Relaxed surfaces of Tm6C3Te2 (C2/m)

Miller indices refer to the conventional cell with roughly a = 6.4 Å, b = 11.0 Å, c = 7.3 Å, beta = 106.9°. A slab's termination, or an adsorbate's site, needn't be the most stable one. Unless it was free, the lattice is the bulk crystal's, which may come from another functional.

A (001) slab (6 C, 4 Te and 12 Tm atoms, net moment 1.3 μB), relaxed in RPBE:
22
Lattice="6.4148 0 0 3.2074 5.5614 0 0 0 29.4524" pbc="T T F"
Te 8.555 3.753 7.656
Tm 3.144 1.947 9.923
Tm 6.488 3.722 9.923
Tm 9.555 5.49 9.962
C 4.236 0.003 11.166
C 7.485 1.9 11.171
C 4.261 3.696 11.167
Tm 2.132 0.011 12.445
Tm 5.319 1.876 12.445
Tm 8.525 3.702 12.525
Te 3.202 1.84 14.726
Te 6.366 3.721 14.726
Tm 7.458 1.859 16.928
Tm 4.249 3.685 17.008
Tm 7.436 5.551 17.008
C 5.307 1.865 18.286
C 8.498 3.661 18.281
C 5.332 5.558 18.286
Tm 6.427 0.071 19.49
Tm 3.08 1.84 19.529
Tm 6.424 3.614 19.529
Te 7.428 1.808 21.797

A (001) slab with N added as an adsorbate (6 C, 1 N, 4 Te and 12 Tm atoms, net moment 1.2 μB), relaxed in RPBE with the first 18 atoms held:
23
Lattice="6.4148 0 0 3.2074 5.5614 0 0 0 29.4524" pbc="T T F"
Te 8.555 3.753 6.406
Tm 3.144 1.947 8.673
Tm 6.488 3.722 8.673
Tm 9.555 5.49 8.712
C 4.236 0.003 9.916
C 7.485 1.9 9.921
C 4.261 3.696 9.917
Tm 2.132 0.011 11.195
Tm 5.319 1.876 11.195
Tm 8.525 3.702 11.275
Te 3.202 1.84 13.476
Te 6.366 3.721 13.476
Tm 7.458 1.859 15.678
Tm 4.249 3.685 15.758
Tm 7.436 5.551 15.758
C 5.307 1.865 17.036
C 8.498 3.661 17.031
C 5.332 5.558 17.036
Tm 6.486 0.171 18.321
Tm 3.078 1.846 18.391
Tm 6.429 3.615 18.39
N 8.621 3.874 18.469
Te 7.305 1.603 20.699
